Relaxed surfaces of BiGaO4 (Cmmm)

Miller indices refer to the conventional cell with roughly a = 6.7 Å, b = 6.8 Å, c = 3.3 Å. A slab's termination, or an adsorbate's site, needn't be the most stable one. Unless it was free, the lattice is the bulk crystal's, which may come from another functional.

A (311) slab (5 Bi, 5 Ga and 20 O atoms), relaxed in RPBE:
30
Lattice="5.8251 0 0 2.2717 7.304 0 0 0 22.6596" pbc="T T F"
O 2.482 2.952 7.102
O 1.126 3.168 7.659
O 4.496 0.455 7.814
Bi 4.105 5.042 7.757
O 3.895 7.287 8.034
Ga 2.932 1.376 8.114
O 2.353 5.233 8.963
Bi 5.776 0.02 9.438
O 5.31 4.89 9.469
Ga 6.946 3.717 9.607
O 2.64 2.37 9.737
O 5.65 2.135 9.966
O 6.325 7.249 10.771
O 3.489 6.943 11.165
Bi 3.991 2.033 11.33
Ga 5.127 5.685 11.33
O 6.765 4.427 11.494
O 3.929 4.12 11.889
O 2.333 1.93 12.693
O 5.343 1.696 12.923
Ga 1.037 0.349 13.053
Bi 2.207 4.045 13.222
O 4.945 6.479 13.191
O 2.076 6.137 13.697
Ga 5.051 2.689 14.546
O 6.359 4.082 14.625
O 3.487 3.61 14.846
Bi 6.149 6.327 14.902
O 1.032 0.898 15.001
O 5.501 1.114 15.558

A (311) slab with N added as an adsorbate (5 Bi, 5 Ga, 1 N and 20 O atoms), relaxed in RPBE with the first 18 atoms held:
31
Lattice="5.8251 0 0 2.2717 7.304 0 0 0 22.6596" pbc="T T F"
O 2.482 2.952 5.852
O 1.126 3.168 6.409
Bi 4.105 5.042 6.507
O 4.496 0.455 6.564
O 3.895 7.287 6.784
Ga 2.932 1.376 6.864
O 2.353 5.233 7.713
Bi 5.776 0.02 8.188
O 5.31 4.89 8.219
Ga 6.946 3.717 8.357
O 2.64 2.37 8.487
O 5.65 2.135 8.716
O 6.325 7.249 9.521
O 3.489 6.943 9.915
Bi 3.991 2.033 10.08
Ga 5.127 5.685 10.08
O 6.765 4.427 10.244
O 3.929 4.12 10.639
O 2.28 1.964 11.537
Ga 1.038 0.415 11.66
O 5.344 1.624 11.991
Bi 2.246 4.139 11.989
O 4.899 6.509 11.959
O 2.143 6.3 12.573
Ga 5.068 2.829 13.423
O 6.362 4.225 13.443
O 3.49 3.729 13.65
Bi 6.107 6.373 13.645
O 1.388 1.142 14.53
O 5.227 1.772 15.115
N 0.519 1.108 15.396

A (311) slab with N added as an adsorbate (5 Bi, 5 Ga, 1 N and 20 O atoms), relaxed in RPBE with the first 18 atoms held:
31
Lattice="5.8251 0 0 2.2717 7.304 0 0 0 22.6596" pbc="T T F"
O 2.482 2.952 5.852
O 1.126 3.168 6.409
Bi 4.105 5.042 6.507
O 4.496 0.455 6.564
O 3.895 7.287 6.784
Ga 2.932 1.376 6.864
O 2.353 5.233 7.713
Bi 5.776 0.02 8.188
O 5.31 4.89 8.219
Ga 6.946 3.717 8.357
O 2.64 2.37 8.487
O 5.65 2.135 8.716
O 6.325 7.249 9.521
O 3.489 6.943 9.915
Bi 3.991 2.033 10.08
Ga 5.127 5.685 10.08
O 6.765 4.427 10.244
O 3.929 4.12 10.639
O 2.298 1.957 11.549
Ga 1.042 0.414 11.656
O 5.366 1.658 11.936
Bi 2.241 4.144 11.993
O 4.902 6.508 11.967
O 2.146 6.312 12.578
Ga 5.051 2.831 13.399
O 6.35 4.228 13.436
O 3.472 3.705 13.666
Bi 6.112 6.374 13.662
N 0.859 1.115 14.778
O 5.41 1.636 14.907
O 1.154 0.366 15.675

A (311) slab with C added as an adsorbate (5 Bi, 1 C, 5 Ga and 20 O atoms), relaxed in RPBE with the first 18 atoms held:
31
Lattice="5.8251 0 0 2.2717 7.304 0 0 0 22.6596" pbc="T T F"
O 2.482 2.952 5.852
O 1.126 3.168 6.409
Bi 4.105 5.042 6.507
O 4.496 0.455 6.564
O 3.895 7.287 6.784
Ga 2.932 1.376 6.864
O 2.353 5.233 7.713
Bi 5.776 0.02 8.188
O 5.31 4.89 8.219
Ga 6.946 3.717 8.357
O 2.64 2.37 8.487
O 5.65 2.135 8.716
O 6.325 7.249 9.521
O 3.489 6.943 9.915
Bi 3.991 2.033 10.08
Ga 5.127 5.685 10.08
O 6.765 4.427 10.244
O 3.929 4.12 10.639
O 2.446 2.067 11.599
Ga 1.302 0.546 11.674
O 5.378 1.509 11.713
Bi 2.173 4.389 12.017
O 4.91 6.374 11.989
Ga 5.018 2.5 13.309
O 6.336 3.824 13.507
O 0.944 0.282 13.686
O 3.716 3.77 13.727
Bi 5.032 5.515 14.03
C 5.597 0.038 14.263
O 4.793 1.045 14.516
O 7.547 6.159 14.57

A (311) slab with H added as an adsorbate (5 Bi, 5 Ga, 1 H and 20 O atoms, net moment 1 μB), relaxed in RPBE with the first 18 atoms held:
31
Lattice="5.8251 0 0 2.2717 7.304 0 0 0 22.6596" pbc="T T F"
O 2.482 2.952 5.852
O 1.126 3.168 6.409
Bi 4.105 5.042 6.507
O 4.496 0.455 6.564
O 3.895 7.287 6.784
Ga 2.932 1.376 6.864
O 2.353 5.233 7.713
Bi 5.776 0.02 8.188
O 5.31 4.89 8.219
Ga 6.946 3.717 8.357
O 2.64 2.37 8.487
O 5.65 2.135 8.716
O 6.325 7.249 9.521
O 3.489 6.943 9.915
Bi 3.991 2.033 10.08
Ga 5.127 5.685 10.08
O 6.765 4.427 10.244
O 3.929 4.12 10.639
O 2.416 1.855 11.498
Ga 1.064 0.398 11.721
O 5.433 1.778 11.88
Bi 2.168 4.16 11.962
O 4.86 6.396 11.97
O 2.084 6.402 12.583
Ga 5.21 2.724 13.502
O 6.18 4.29 13.686
Bi 6.079 6.409 13.669
O 1.406 0.871 14.044
O 3.59 3.052 14.295
H 3.007 2.279 14.383
O 6.272 1.508 14.732

A (311) slab with H added as an adsorbate (5 Bi, 5 Ga, 1 H and 20 O atoms), relaxed in RPBE with the first 18 atoms held:
31
Lattice="5.8251 0 0 2.2717 7.304 0 0 0 22.6596" pbc="T T F"
O 2.482 2.952 5.852
O 1.126 3.168 6.409
Bi 4.105 5.042 6.507
O 4.496 0.455 6.564
O 3.895 7.287 6.784
Ga 2.932 1.376 6.864
O 2.353 5.233 7.713
Bi 5.776 0.02 8.188
O 5.31 4.89 8.219
Ga 6.946 3.717 8.357
O 2.64 2.37 8.487
O 5.65 2.135 8.716
O 6.325 7.249 9.521
O 3.489 6.943 9.915
Bi 3.991 2.033 10.08
Ga 5.127 5.685 10.08
O 6.765 4.427 10.244
O 3.929 4.12 10.639
Ga 1.073 0.4 11.648
O 2.346 1.958 11.597
O 5.451 1.689 11.849
Bi 2.216 4.159 12.001
O 4.926 6.529 11.984
O 2.148 6.32 12.614
Ga 5.03 2.816 13.305
O 6.379 4.137 13.459
O 3.491 3.757 13.667
Bi 6.123 6.407 13.728
O 4.778 1.338 14.564
H 3.236 2.418 15.012
O 3.649 1.646 15.485

A (311) slab with Bi2 beyond the crystal's formula (8 Bi, 6 Ga and 24 O atoms), relaxed in r2SCAN:
38
Lattice="5.6802 0 0 2.1121 7.1128 0 0 0 26.6729" pbc="T T F"
Bi 1.81 5.589 7.695
O 5.734 6.849 8.078
Bi 3.98 1.853 8.766
O 3.439 4.285 8.822
O 2.983 6.873 8.821
O 6.253 4.493 9.006
Ga 4.676 5.697 9.157
O 2.151 1.852 9.843
O 5.012 1.701 10.554
Ga 0.875 0.485 10.702
Bi 2.003 3.873 10.691
O 4.543 6.379 10.877
O 1.82 6.077 11.198
O 5.889 3.961 11.875
O 3.24 3.597 12.401
O 0.805 1.329 12.499
Ga 4.825 2.435 12.454
Bi 5.88 5.961 12.482
O 3.699 0.904 12.968
O 4.151 5.96 13.705
Bi 1.971 0.904 14.191
Ga 3.026 4.429 14.219
O 7.046 5.535 14.173
O 4.611 3.267 14.272
O 1.961 2.903 14.798
O 0.35 0.787 15.475
O 3.307 0.485 15.796
Bi 5.848 2.991 15.982
Ga 6.976 6.38 15.971
O 2.838 5.163 16.119
O 5.699 5.012 16.83
Ga 3.174 1.167 17.516
O 1.598 2.372 17.667
O 4.412 2.579 17.851
Bi 3.87 5.012 17.907
O 6.979 7.104 17.852
O 2.117 0.015 18.595
Bi 6.041 1.275 18.978

A (311) slab with Bi3Ga beyond the crystal's formula (14 Bi, 12 Ga and 44 O atoms), relaxed in r2SCAN:
70
Lattice="7.4198 0 0 -3.2338 10.8905 0 0 0 24.9282" pbc="T T F"
O 2.444 6.592 7.056
Bi 2.882 0.996 7.291
Bi 0.242 6.406 7.393
O 4.705 1.886 7.491
Bi 3.283 4.76 7.759
O 1.999 2.857 7.873
O 0.557 8.399 7.998
O 1.292 5.153 8.815
Bi 2.776 8.497 8.763
O -1.34 6.928 8.904
O -1.103 3.869 9.022
O -0.227 10.781 8.991
Ga 5.531 2.143 9.087
O -0.102 1.49 9.165
Ga 0.71 3.264 9.187
Ga -0.816 8.819 9.231
O -2.584 9.422 9.333
O 3.674 5.01 9.832
O 2.32 10.329 9.982
O 4.508 1.94 10.579
Bi 5.699 5.43 10.565
O 2.677 7.449 10.567
Bi -3.21 10.871 10.7
Ga 3.826 0.122 10.79
Ga 2.066 5.58 10.787
O 1.425 3.659 10.859
O -0.05 9.145 10.893
O 1.946 0.73 11.232
O 0.29 6.169 11.198
O 5.254 7.196 11.794
O 6.905 1.633 11.952
O 5.75 4.16 12.311
O 4.107 9.646 12.384
Bi 1.395 2.316 12.464
Ga 5.105 2.316 12.464
O 2.87 5.876 12.545
Bi -0.222 7.761 12.464
Ga 3.488 7.761 12.464
O 4.461 0.472 12.617
O 3.305 2.998 12.976
O 1.723 8.326 13.134
O 0.845 3.901 13.696
O -0.733 9.353 13.73
O -0.393 6.377 14.035
O 1.366 0.972 14.069
Ga -1.036 4.509 14.139
Ga -2.509 9.942 14.142
Bi 2.767 4.651 14.229
O 5.703 2.691 14.35
O 4.299 8.073 14.362
Bi 1.278 10.092 14.364
O 4.657 5.193 14.946
O 3.302 10.512 15.096
O 2.141 6.1 15.596
Ga 2.081 1.367 15.741
Ga 0.373 6.703 15.697
Ga 4.679 2.489 15.841
O 2.892 3.141 15.764
O 3.894 0.762 15.906
O -0.217 4.741 15.937
O 0.896 8.594 16.024
O -1.736 10.369 16.113
Bi 4.201 7.024 16.165
O -1 7.123 16.931
O 0.792 1.774 17.055
Bi 3.693 10.761 17.169
O 5.505 2.746 17.437
Bi -0.685 9.115 17.536
Bi -0.091 3.635 17.637
O 4.533 8.93 17.872

A (311) slab with Bi4O2 beyond the crystal's formula (16 Bi, 12 Ga and 50 O atoms), relaxed in r2SCAN:
78
Lattice="7.4198 0 0 -3.2338 10.8905 0 0 0 26.6729" pbc="T T F"
O 1.1 0.59 7.103
Bi 6.584 0 7.358
Bi 4.42 5.283 7.776
O 4.784 7.398 8.021
O 6.532 2.004 8.209
Bi 1.343 2.14 8.59
O -1.275 5.076 8.852
Bi -0.408 7.516 8.866
O 4.447 0.528 9.033
O 4.015 9.826 8.994
O 3.708 3.439 9.127
O 2.916 6.024 9.119
Ga 3.475 7.96 9.258
O 1.679 8.504 9.306
Ga 5.1 2.213 9.374
O -0.794 9.382 9.982
O 0.89 4.015 10.077
O 1.38 1.107 10.445
Bi 1.102 10.055 10.609
Bi 2.721 4.623 10.726
Ga -0.815 4.757 10.719
O -0.226 6.635 10.717
Ga -2.496 10.163 10.68
O 5.878 2.873 10.901
O 4.292 8.237 10.912
O 3.055 10.818 11.216
O 4.709 5.305 11.257
O 3.841 0.898 11.815
O 2.272 6.305 11.932
Ga 2.061 1.534 12.345
O 2.781 3.36 12.349
O 1.135 8.864 12.339
Bi 5.769 1.487 12.5
Bi 4.216 6.898 12.513
Ga 0.497 6.994 12.491
O -1.798 10.55 12.484
O -0.15 5.084 12.561
O 0.312 2.173 12.957
O -1.294 7.621 13.041
O 3.641 8.588 13.632
O 5.27 3.146 13.716
O 5.731 0.234 14.112
Bi -0.188 3.831 14.173
O 4.146 5.659 14.189
Ga 1.851 9.215 14.182
Bi -1.869 9.311 14.16
O 2.801 1.959 14.324
Ga 3.52 3.785 14.327
O 1.213 7.345 14.333
O 0.075 9.904 14.741
O 1.741 4.421 14.858
O 0.872 0.014 15.416
O -0.707 5.392 15.457
O -0.297 2.446 15.772
O -1.945 7.972 15.761
Bi 2.86 0.696 15.947
Ga 6.396 0.562 15.954
Ga 4.844 6.046 15.993
O 2.574 9.575 15.956
Bi 1.246 6.154 16.064
O 4.201 4.212 16.228
O 4.691 1.303 16.596
O 3.141 6.827 16.691
Ga 0.481 3.105 17.299
O 0.669 7.706 17.367
Ga -1.127 8.249 17.415
O 1.873 1.88 17.546
O 1.134 4.791 17.64
O -0.568 10.185 17.554
O -1.668 6.383 17.679
O 6.856 0.242 17.821
Bi 2.755 8.693 17.807
Bi 4.238 3.179 18.083
O -0.951 3.315 18.464
O -2.437 8.811 18.652
Bi 1.162 0.036 18.897
Bi -1.003 5.319 19.315
O 4.482 4.729 19.57

A (311) slab with Bi2O6 beyond the crystal's formula (7 Bi, 5 Ga and 26 O atoms), relaxed in r2SCAN:
38
Lattice="5.6802 0 0 2.1121 7.1128 0 0 0 25.9565" pbc="T T F"
O 4.696 1.725 7.026
O 4.475 0.573 7.476
Bi 3.689 4.43 7.974
O 3.703 6.587 8.017
O 1.737 4.952 8.666
Bi 2.179 7.019 9.35
O 2.667 2.719 9.525
O 4.942 4.625 9.585
Ga 6.651 3.623 9.778
O 5.595 2.043 9.875
O 5.987 7.109 10.525
Bi 3.833 2.011 11.125
O 3.233 6.692 11.128
Ga 4.869 5.62 11.289
O 6.552 4.547 11.4
O 3.795 4.029 11.858
O 2.049 1.968 12.304
O 5.012 1.566 12.838
Ga 0.979 0.437 12.978
Bi 2.035 3.993 12.978
O 4.739 6.421 13.118
O 2.021 6.019 13.652
O 5.956 3.958 14.098
O 3.198 3.44 14.556
Ga 4.881 2.366 14.667
O 0.837 1.295 14.828
Bi 5.917 5.976 14.832
O 3.763 0.878 15.432
O 4.156 5.944 16.082
Ga 3.099 4.364 16.179
O 4.808 3.362 16.371
O 7.083 5.268 16.432
Bi 1.891 0.968 16.607
O 2.333 3.035 17.29
O 6.047 1.399 17.939
Bi 6.061 3.557 17.983
O 3.163 0.301 18.48
O 5.055 6.262 18.931

A (311) slab with Bi2O6 beyond the crystal's formula (7 Bi, 5 Ga and 26 O atoms, net moment 2 μB), relaxed in r2SCAN:
38
Lattice="5.6802 0 0 2.1121 7.1128 0 0 0 25.9565" pbc="T T F"
O 3.759 1.285 6.303
O 4.08 0.24 6.815
O 3.663 6.518 7.846
Bi 3.659 4.358 7.986
O 1.703 4.892 8.606
Bi 2.21 7 9.356
O 2.634 2.697 9.531
O 4.907 4.685 9.581
O 5.514 2.091 9.774
Ga 6.615 3.631 9.766
O 3.856 0.003 10.517
Bi 3.821 2.007 11.12
O 3.244 6.7 11.147
Ga 4.869 5.63 11.306
O 6.548 4.55 11.392
O 3.789 4.029 11.855
O 2.04 1.974 12.303
O 5.007 1.567 12.818
Ga 0.979 0.437 12.978
Bi 2.035 3.993 12.978
O 4.743 6.42 13.139
O 2.03 6.013 13.654
O 5.961 3.958 14.102
O 3.202 3.437 14.565
Ga 4.881 2.357 14.651
O 0.826 1.287 14.81
Bi 5.929 5.98 14.837
O 3.782 0.871 15.439
Ga 3.136 4.356 16.19
O 4.236 5.896 16.183
O 4.843 3.302 16.375
O 7.116 5.29 16.426
Bi 1.86 0.987 16.6
O 2.367 3.095 17.35
Bi 6.091 3.629 17.97
O 6.087 1.469 18.111
O 3.558 0.634 19.142
O 5.991 6.702 19.654

A (311) slab with Bi4O2 beyond the crystal's formula (16 Bi, 12 Ga and 50 O atoms), relaxed in r2SCAN:
78
Lattice="5.6802 0 0 -1.4561 14.2256 0 0 0 26.6729" pbc="T T F"
O 2.025 8.372 7.166
Bi 1.994 6.334 7.396
Bi 3.911 12.749 7.782
O 2.137 13.912 8.097
O 0.075 6.844 8.186
Bi 0.488 9 8.57
Bi 3.973 1.929 8.862
O -0.573 14.074 8.87
O 3.198 6.638 9.035
O 0.788 4.52 9.072
O -0.203 11.483 9.126
O 2.701 11.616 9.124
Ga 1.105 12.846 9.241
O 3.724 4.078 9.342
Ga 4.889 5.607 9.329
O 2.144 1.981 9.993
O 4.19 9.066 10.012
O 1.432 8.767 10.465
O 4.99 1.631 10.62
Bi 2.039 4.017 10.639
Ga 0.903 0.536 10.728
Ga 3.022 7.632 10.68
Bi 4.068 10.964 10.708
O 1.04 13.6 10.919
O 4.683 6.428 10.98
O 3.986 13.099 11.202
O 1.931 6.049 11.311
O 0.301 3.936 11.909
O 2.32 11.071 11.89
O 3.208 3.621 12.337
O -0.358 10.718 12.341
Ga 4.795 2.473 12.443
Ga 1.215 9.524 12.39
O 0.741 1.274 12.543
Bi 0.25 5.956 12.546
O 2.867 8.439 12.478
Bi 2.35 13.103 12.495
O 3.683 0.93 13
O 0.125 8.034 12.971
O 4.157 5.943 13.702
O 0.6 13.047 13.673
Bi 4.033 8.021 14.127
O 3.542 12.703 14.13
Bi 1.932 0.874 14.178
O 1.416 5.538 14.195
Ga -0.512 11.504 14.23
O 4.64 3.259 14.332
Ga 3.068 4.453 14.283
O 1.075 10.356 14.336
O 1.962 2.906 14.783
O 3.981 10.041 14.764
O 2.351 7.928 15.362
O 0.297 0.878 15.47
O -0.4 7.549 15.693
O 3.242 0.377 15.754
Ga 3.379 13.441 15.945
Bi 0.215 3.013 15.965
Ga 1.26 6.345 15.992
Bi 2.243 9.961 16.034
O -0.708 12.346 16.053
O 2.85 5.21 16.208
O 0.093 4.911 16.66
O 2.139 11.997 16.68
Ga -0.607 8.371 17.344
O 0.558 9.899 17.331
Ga 3.178 1.131 17.432
O 1.582 2.361 17.549
O 4.486 2.494 17.547
O 1.084 7.34 17.638
O 3.495 9.457 17.601
Bi 0.31 12.048 17.811
O 3.4 14.129 17.803
Bi 3.794 4.977 18.103
O 4.207 7.133 18.486
O 2.146 0.065 18.576
Bi 0.371 1.228 18.891
Bi 2.289 7.644 19.277
O 2.257 5.605 19.507

A (311) slab with Bi2O4 beyond the crystal's formula (14 Bi, 12 Ga and 52 O atoms, net moment 2 μB), relaxed in r2SCAN:
78
Lattice="5.6802 0 0 -1.4561 14.2256 0 0 0 25.9565" pbc="T T F"
O 1.897 2.376 6.916
O 0.955 3.091 7.499
Bi 4.95 5.841 7.527
O 0.816 7.221 7.731
O 4.4 0.55 7.785
Bi 0.04 11.214 8.145
Ga 2.76 1.16 8.195
O 3.739 7.397 8.153
O 0.109 13.984 8.151
O 3.928 12.114 8.763
O 2.265 4.928 8.884
Bi 2.131 6.909 9.29
Bi 4.142 14.197 9.347
O -0.498 4.867 9.37
O -0.923 9.851 9.544
O 1.395 11.845 9.526
Ga 1.079 3.657 9.594
O 2.53 2.288 9.651
O 1.931 9.198 9.78
Ga 3.031 10.747 9.812
O -0.138 2.074 9.956
O 0.385 7.1 10.631
O 2.396 14.204 10.624
O 3.274 6.765 11.074
O -0.416 13.829 11.12
Ga 4.864 5.596 11.167
Bi 0.311 9.087 11.165
Bi 3.896 2.008 11.251
Ga 1.219 12.757 11.28
O 0.79 4.362 11.393
O 2.896 11.604 11.447
O 3.723 4.053 11.687
O 0.182 11.145 11.781
O 4.199 9.084 12.3
O 2.147 1.937 12.456
O 1.525 8.731 12.846
O 5.052 1.612 12.926
Ga 3.1 7.526 12.917
Ga 0.97 0.461 13.039
Bi 2.035 3.993 12.978
O 4.698 6.375 13.031
Bi 4.147 11.106 12.978
O 1.089 13.482 13.111
O 1.923 6.05 13.5
O 4.095 13.129 13.656
O 2.432 11.068 14.175
O 0.347 3.934 14.27
O -0.282 10.609 14.509
O 3.28 3.625 14.563
Bi 0.174 5.979 14.705
Ga 1.395 9.456 14.676
Ga 4.887 2.391 14.79
O 3.03 8.383 14.836
Bi 2.303 13.125 14.791
O 0.796 1.222 14.882
O 3.685 0.887 15.325
O 0.218 8.008 15.332
O 4.208 5.913 16.001
Ga -0.417 11.465 16.144
O 0.683 13.015 16.177
O 1.54 5.699 16.306
Ga 2.991 4.33 16.362
O 1.218 10.368 16.43
O 3.537 12.361 16.412
O 4.568 3.12 16.587
Bi 4.152 8.015 16.61
Bi 1.939 1.077 16.666
O 1.805 3.059 17.072
O 4.366 10.099 17.193
O 0.331 0.59 17.803
Ga 1.31 6.827 17.761
O 2.505 8.228 17.806
Bi 2.574 10.999 17.811
O 3.254 0.766 18.225
O -0.33 7.437 18.172
Bi 4.801 2.146 18.429
O 3.115 4.896 18.458
O 2.173 5.611 19.04

A (311) slab (6 Bi, 6 Ga and 24 O atoms), relaxed in r2SCAN:
36
Lattice="5.6802 0 0 2.1121 7.1128 0 0 0 24.2118" pbc="T T F"
O 2.428 2.897 7.119
O 1.051 3.018 7.645
Bi 3.925 4.909 7.669
O 4.4 0.465 7.828
O 1.597 0.001 8.044
Ga 2.86 1.367 8.123
O 2.216 5.094 8.902
Bi 5.647 0.016 9.398
O 5.077 4.756 9.363
Ga 6.7 3.626 9.491
O 2.576 2.329 9.708
O 5.525 2.071 9.976
O 6.043 7.059 10.683
O 3.289 6.776 11.099
Ga 4.87 5.572 11.219
Bi 3.882 1.972 11.29
O 6.487 4.376 11.305
O 3.729 4.045 11.701
O 2.163 1.945 12.511
O 5.086 1.614 12.907
Bi 2.01 4.018 12.922
Ga 1.022 0.419 12.992
O 4.715 6.327 13.112
O 1.962 6.044 13.529
O 6.048 3.919 14.236
O 3.317 3.662 14.503
Ga 4.873 2.364 14.721
O 0.816 1.234 14.849
Bi 5.926 5.974 14.813
O 3.677 0.896 15.31
Ga 3.032 4.624 16.089
O 4.295 5.989 16.167
O 7.172 5.526 16.384
Bi 1.968 1.081 16.543
O 4.841 2.972 16.567
O 3.464 3.093 17.093

A (010) slab (5 Bi, 5 Ga and 20 O atoms), relaxed in r2SCAN:
30
Lattice="3.2176 0 0 0 6.5535 0 0 0 30.5772" pbc="T T F"
O 1.609 0 7.182
Bi 0 0 8.476
O 0 2.11 8.489
O 0 4.443 8.489
Ga 1.609 3.277 8.718
O 1.609 0 9.934
O 1.609 3.277 10.612
Ga 1.609 0 11.889
O 0 1.217 11.938
O 0 5.336 11.938
Bi 0 3.277 11.989
O 1.609 3.277 13.337
O 1.609 0 13.904
Bi 0 0 15.289
O 0 2.071 15.289
Ga 1.609 3.277 15.289
O 0 4.483 15.289
O 1.609 0 16.673
O 1.609 3.277 17.241
O 0 1.217 18.639
Bi 0 3.277 18.588
O 0 5.336 18.639
Ga 1.609 0 18.688
O 1.609 3.277 19.966
O 1.609 0 20.644
Ga 1.609 3.277 21.86
Bi 0 0 22.102
O 0 2.11 22.088
O 0 4.443 22.088
O 1.609 0 23.396

A (021) slab (10 Bi, 10 Ga and 40 O atoms), relaxed in r2SCAN:
60
Lattice="6.5535 0 0 0 9.2796 0 0 0 26.0511" pbc="T T F"
O 2.611 0.361 7.27
O 5.388 5.801 7.267
Bi 0.651 9.007 7.29
O 4.481 6.859 7.372
O 0.019 1.787 7.452
O 1.441 6.963 8.508
Ga 0.007 5.838 8.74
Ga 3.203 1.146 8.757
O 3.187 4.7 9.305
Bi 3.416 6.686 9.311
Bi 6.53 2.136 9.448
O 0.133 9.279 9.405
O 4.472 2.279 9.488
O 2.028 2.252 9.671
O 0.081 4.291 9.738
O 3.405 8.88 9.803
O 5.507 6.852 9.869
Ga 3.259 3.425 10.686
Ga 6.392 8.123 10.914
O 3.131 6.919 11.506
O 6.461 2.305 11.594
Bi 0.006 4.382 11.943
O 4.5 4.454 11.862
Bi 3.198 8.992 11.896
O 1.143 9.112 11.941
O 3.309 1.872 12.022
O 2.068 4.355 11.969
O 0.178 6.544 12.063
O 5.268 9.068 12.079
Ga 3.285 5.558 12.947
Ga 6.545 0.959 13.104
O 6.521 4.645 14.029
O 4.563 6.728 13.972
O 3.099 9.252 13.988
Bi 3.27 2.135 14.108
O 1.209 2.162 14.082
O 2.134 6.684 14.11
O 5.33 2.062 14.189
Bi 0.079 6.804 14.155
O 3.369 4.212 14.457
O 0.146 8.877 14.545
Ga 3.438 7.673 15.137
Ga 0.017 3.091 15.365
O 6.425 6.916 16.248
O 4.323 8.944 16.182
O 3.195 2.226 16.313
O 1.249 4.264 16.38
O 5.359 4.237 16.563
Bi 3.301 4.38 16.603
O 3.143 6.518 16.646
O 0.09 1.817 16.746
Bi 6.414 9.11 16.74
Ga 3.27 0.678 17.311
Ga 0.074 5.371 17.295
O 1.836 8.833 17.543
O 3.258 4.729 18.6
O 5.349 8.937 18.679
O 4.443 0.716 18.784
O 0.666 6.155 18.781
Bi 2.626 6.789 18.761
